Relaxed surfaces of ZnWN2 (R3m)

Miller indices refer to the conventional cell with roughly a = 2.9 Å, c = 17.2 Å. A slab's termination, or an adsorbate's site, needn't be the most stable one. Unless it was free, the lattice is the bulk crystal's, which may come from another functional.

A (0001) slab (6 N, 3 W and 3 Zn atoms), relaxed in r2SCAN with the first 6 atoms held:
12
Lattice="2.9187 0 0 -1.4593 2.5277 0 0 0 30.6154" pbc="T T F"
Zn 0 0 11.798
N 0 1.685 13.094
W 0 0 14.431
N 0 1.685 15.646
Zn 0 1.685 17.522
N 1.459 0.843 18.817
N 0 0 7.589
W 1.459 0.843 8.651
N 0 0 9.932
W 0 1.685 20.159
N 1.459 0.843 21.343
Zn 1.459 0.843 23.322

A (10-17) slab (14 N, 7 W and 7 Zn atoms), relaxed in r2SCAN with the first 12 atoms held:
28
Lattice="2.9187 0 0 -1.4593 8.2185 0 0 0 26.9329" pbc="T T F"
Zn 1.459 5.534 10.891
N 1.459 4.228 12.236
N 0 0.636 12.308
W 0 2.777 12.522
Zn 0 7.348 12.651
N 0 6.042 13.997
N 1.459 2.45 14.068
W 1.459 4.591 14.282
Zn 0 0.943 14.411
N 0 4.264 15.829
N 1.459 7.856 15.757
W 0 6.405 16.042
Zn 1.459 2.308 8.021
Zn 0 4.274 8.32
N 1.459 0.465 8.605
N 1.459 5.541 8.698
W 1.459 7.383 9.13
N 0 2.416 10.493
N 0 7.108 10.601
W 1.459 1.031 10.775
Zn 1.459 2.95 16.232
N 1.459 1.488 17.352
N 1.459 6.145 17.6
W 0 0.021 17.818
Zn 0 5.035 18.497
W 1.459 1.942 19.21
N 1.459 0.015 19.293
N 0 3.285 19.315

A (1 0 -1 10) slab (16 N, 8 W and 8 Zn atoms), relaxed in r2SCAN with the first 12 atoms held:
32
Lattice="2.9187 0 0 0 10.1857 0 0 0 25.5047" pbc="T T F"
W 0 7.827 10.873
N 0 5.681 11.033
Zn 1.459 4.256 11.631
N 0 1.112 11.762
W 1.459 9.918 12.294
N 1.459 7.772 12.453
Zn 0 6.347 13.051
N 1.459 3.202 13.182
W 0 1.823 13.714
N 0 9.863 13.874
Zn 1.459 8.438 14.472
N 0 5.293 14.603
N 1.459 4.725 7.467
Zn 1.459 0.475 7.741
Zn 0 8.698 7.937
N 0 1.785 8.019
W 0 3.697 8.154
N 0 7.065 8.909
W 1.459 5.746 9.465
N 1.459 3.575 9.704
Zn 0 1.804 10.04
N 1.459 9.183 10.364
W 1.459 3.908 15.138
N 1.459 1.802 15.272
N 1.459 7.347 15.926
Zn 0 0.854 16.446
W 0 5.982 16.604
N 0 3.936 16.694
N 0 9.406 17.567
Zn 1.459 2.839 17.688
W 1.459 8.125 17.677
N 1.459 6.235 18.074

A (10-14) slab (14 N, 7 W and 7 Zn atoms), relaxed in r2SCAN with the first 12 atoms held:
28
Lattice="2.9187 0 0 0 6.6421 0 0 0 28.7602" pbc="T T F"
Zn 0 1.809 11.726
N 1.459 3.352 11.795
W 1.459 5.36 12.568
N 0 0.193 12.678
Zn 1.459 3.091 13.904
N 0 4.635 13.973
W 0 0.001 14.746
N 1.459 1.475 14.856
Zn 0 4.374 16.082
N 1.459 5.917 16.151
W 1.459 1.283 16.924
N 0 2.758 17.034
N 1.459 0.816 7.523
Zn 0 6.09 7.479
N 0 4.163 8.125
W 1.459 2.685 8.306
Zn 1.459 0.451 9.522
N 0 2.088 9.68
W 0 4.081 10.375
N 1.459 5.532 10.506
N 0 0.591 18.337
Zn 1.459 5.799 18.405
W 0 2.548 19.105
N 1.459 4.06 19.109
N 1.459 2.023 20.618
W 1.459 4.065 21.045
Zn 0 0.637 21.099
N 0 5.379 21.401

A (10-17) slab (56 N, 28 W and 28 Zn atoms), relaxed in r2SCAN with the first 44 atoms held:
112
Lattice="8.3471 0 0 2.0411 11.4949 0 0 0 27.0623" pbc="T T F"
N 4.418 0.698 12.236
N 4.928 3.571 12.236
N 5.439 6.445 12.236
N 5.949 9.319 12.236
N 1.137 2.762 12.308
N 1.647 5.636 12.308
N 2.157 8.51 12.308
N 2.668 11.384 12.308
W 3.245 2.388 12.522
W 3.755 5.262 12.522
W 4.265 8.136 12.522
W 4.776 11.009 12.522
Zn 7.745 1.589 12.651
Zn 8.255 4.463 12.651
Zn 8.766 7.337 12.651
Zn 9.276 10.21 12.651
N 6.459 1.817 13.997
N 6.97 4.691 13.997
N 7.48 7.565 13.997
N 7.99 10.439 13.997
N 2.668 1.008 14.068
N 3.178 3.882 14.068
N 3.688 6.756 14.068
N 4.199 9.63 14.068
W 4.776 0.634 14.282
W 5.286 3.508 14.282
W 5.796 6.382 14.282
W 6.307 9.255 14.282
Zn 1.439 2.709 14.411
Zn 1.949 5.583 14.411
Zn 2.46 8.456 14.411
Zn 2.97 11.33 14.411
N 7.99 0.063 15.757
N 4.709 2.128 15.829
N 8.5 2.937 15.757
N 5.219 5.002 15.829
N 9.011 5.811 15.757
N 5.729 7.876 15.829
N 9.521 8.685 15.757
N 6.24 10.749 15.829
W 6.817 1.754 16.042
W 7.327 4.628 16.042
W 7.837 7.501 16.042
W 8.348 10.375 16.042
Zn 5.828 8.067 7.948
Zn 5.16 4.87 7.995
Zn 3.7 9.001 8.002
Zn 2.824 5.376 8.124
N 0.438 1.382 8.561
N 6.484 6.317 8.65
N 2.158 9.971 8.63
N 1.108 4.35 8.671
N 1.601 7.046 8.68
N 6.135 3.342 8.788
N 7.194 9.218 8.767
N 5.485 0.544 8.916
W 7.418 0.14 9.141
W 8.036 3.069 9.128
Zn 4.489 2.253 9.217
W 8.994 8.742 9.182
Zn 6.001 10.795 9.204
W 8.269 5.941 9.28
Zn 5.213 6.538 10.224
N 2.921 2.459 10.412
N 3.407 5.354 10.446
N 3.905 8.158 10.438
N 4.457 11.068 10.411
N 7.494 1.62 10.621
N 9.018 10.245 10.635
W 1.246 1.258 10.732
N 7.962 4.529 10.672
N 8.449 7.397 10.672
Zn 6.081 3.761 10.802
W 1.749 4.147 10.766
W 2.21 7.01 10.779
Zn 7.016 8.84 10.826
W 2.773 9.88 10.754
Zn 5.706 0.533 10.962
Zn 3.657 3.785 16.214
Zn 4.163 6.681 16.248
Zn 3.181 0.902 16.326
Zn 4.731 9.559 16.313
N 2.235 4.042 17.361
N 2.715 6.931 17.393
N 3.24 9.817 17.383
N 6.352 0.37 17.521
N 1.718 1.152 17.455
N 7.875 8.97 17.522
N 6.819 3.219 17.619
N 7.327 6.113 17.615
W 0.518 2.877 17.833
W 1.039 5.732 17.842
W 1.545 8.63 17.751
W 2.069 11.486 17.764
Zn 5.928 4.878 18.431
Zn 6.516 7.904 18.464
Zn 5.378 1.741 18.609
W 2.809 3.986 19.206
N 4.761 8.083 19.167
N 3.539 2.231 19.313
N 0.856 4.283 19.312
W 3.149 6.965 19.269
N 9.537 7.249 19.346
W 3.667 9.683 19.296
N 10.023 10.081 19.333
W 2.054 0.946 19.411
N 8.541 1.433 19.407
N 4.23 5.252 19.38
Zn 6.846 0.292 20.046
Zn 8.429 8.847 20.032
N 4.752 10.931 20.415
Zn 6.685 10.515 20.496
